Relaxed structures from a DFT study of NH adsorbed on Ir(211)

They can include metastable forms and reference structures, such as a clean host or a free molecule. Learned potentials proposed many of the starting structures, and made any amorphous part.

A slab (HIr72N), relaxed in rev-vdW-DF2 with the first 36 atoms held:
74
Lattice="10.5678 0 0 -2.1136 10.3543 0 0 0 25" pbc="T T F"
Ir 9.511 0.863 6
Ir 7.397 2.589 6
Ir 5.284 4.314 6
Ir 3.17 6.04 6
Ir 1.057 7.766 6
Ir -1.057 9.492 6
Ir 3.523 0 6.788
Ir 1.409 1.726 6.788
Ir -0.705 3.451 6.788
Ir 7.75 5.177 6.788
Ir 5.636 6.903 6.788
Ir 3.523 8.629 6.788
Ir 5.988 0.863 7.575
Ir 3.875 2.589 7.575
Ir 1.761 4.314 7.575
Ir -0.352 6.04 7.575
Ir 8.102 7.766 7.575
Ir 5.988 9.492 7.575
Ir 0 0 8.363
Ir 8.454 1.726 8.363
Ir 6.341 3.451 8.363
Ir 4.227 5.177 8.363
Ir 2.114 6.903 8.363
Ir 0 8.629 8.363
Ir 2.466 0.863 9.151
Ir 0.352 2.589 9.151
Ir 8.806 4.314 9.151
Ir 6.693 6.04 9.151
Ir 4.579 7.766 9.151
Ir 2.466 9.492 9.151
Ir 7.045 0 9.938
Ir 4.932 1.726 9.938
Ir 2.818 3.451 9.938
Ir 0.705 5.177 9.938
Ir -1.409 6.903 9.938
Ir 7.045 8.629 9.938
Ir 9.496 0.844 10.72
Ir 7.381 2.57 10.717
Ir 5.273 4.291 10.714
Ir 3.156 6.022 10.722
Ir 1.036 7.751 10.714
Ir -1.072 9.471 10.717
Ir 1.391 1.702 11.457
Ir 9.844 3.429 11.457
Ir 7.734 5.152 11.457
Ir 5.615 6.872 11.463
Ir 3.497 8.602 11.463
Ir 1.387 10.333 11.457
Ir 1.765 4.319 12.247
Ir 5.991 0.875 12.258
Ir 3.868 2.605 12.268
Ir -0.334 6.037 12.268
Ir 8.113 7.77 12.258
Ir 5.994 9.498 12.26
Ir 6.346 3.455 13.139
Ir 4.233 5.169 13.126
Ir 2.105 6.907 13.126
Ir 0.003 8.635 13.139
Ir 8.451 1.732 13.151
Ir -2.106 10.352 13.151
Ir 2.459 0.869 13.778
Ir 0.312 2.539 13.756
Ir 8.814 4.309 13.778
Ir 6.684 6.034 13.781
Ir 4.576 7.762 13.784
Ir 2.462 9.482 13.781
Ir 4.87 1.659 14.5
Ir 9.105 6.829 14.5
Ir 6.997 8.554 14.501
Ir 4.868 10.292 14.501
Ir 2.808 3.383 14.606
Ir 0.639 5.154 14.606
N 1.853 4.427 15.894
H 1.895 4.478 16.918

A slab (HIr72N), relaxed in rev-vdW-DF2 with the first 36 atoms held:
74
Lattice="10.5678 0 0 -2.1136 10.3543 0 0 0 25" pbc="T T F"
Ir 9.511 0.863 6
Ir 7.397 2.589 6
Ir 5.284 4.314 6
Ir 3.17 6.04 6
Ir 1.057 7.766 6
Ir -1.057 9.492 6
Ir 3.523 0 6.788
Ir 1.409 1.726 6.788
Ir -0.705 3.451 6.788
Ir 7.75 5.177 6.788
Ir 5.636 6.903 6.788
Ir 3.523 8.629 6.788
Ir 5.988 0.863 7.575
Ir 3.875 2.589 7.575
Ir 1.761 4.314 7.575
Ir -0.352 6.04 7.575
Ir 8.102 7.766 7.575
Ir 5.988 9.492 7.575
Ir 0 0 8.363
Ir 8.454 1.726 8.363
Ir 6.341 3.451 8.363
Ir 4.227 5.177 8.363
Ir 2.114 6.903 8.363
Ir 0 8.629 8.363
Ir 2.466 0.863 9.151
Ir 0.352 2.589 9.151
Ir 8.806 4.314 9.151
Ir 6.693 6.04 9.151
Ir 4.579 7.766 9.151
Ir 2.466 9.492 9.151
Ir 7.045 0 9.938
Ir 4.932 1.726 9.938
Ir 2.818 3.451 9.938
Ir 0.705 5.177 9.938
Ir -1.409 6.903 9.938
Ir 7.045 8.629 9.938
Ir 9.496 0.844 10.717
Ir 7.381 2.57 10.72
Ir 5.268 4.298 10.717
Ir 3.162 6.03 10.717
Ir 1.044 7.747 10.717
Ir -1.072 9.471 10.72
Ir 7.731 5.153 11.446
Ir 1.389 10.331 11.446
Ir 1.38 1.708 11.474
Ir 9.852 3.42 11.474
Ir 5.616 6.878 11.458
Ir 3.502 8.604 11.458
Ir 1.775 4.331 12.231
Ir 5.995 0.87 12.257
Ir 3.864 2.598 12.257
Ir -0.341 6.031 12.257
Ir 8.107 7.773 12.257
Ir 5.991 9.494 12.257
Ir 6.334 3.45 13.137
Ir 0 8.622 13.137
Ir 0.002 0.004 13.154
Ir 8.457 1.729 13.154
Ir 4.221 5.17 13.156
Ir 2.107 6.896 13.156
Ir 2.479 0.804 13.764
Ir 8.746 4.316 13.764
Ir 6.685 6.033 13.78
Ir 4.571 7.755 13.781
Ir 2.461 9.482 13.78
Ir 0.307 2.533 13.854
Ir 4.874 1.66 14.497
Ir 9.106 6.833 14.497
Ir 6.99 8.558 14.5
Ir 4.873 10.286 14.5
Ir 2.828 3.374 14.553
Ir 0.626 5.171 14.553
N 1.081 3.482 15.522
H 0.861 3.213 16.488
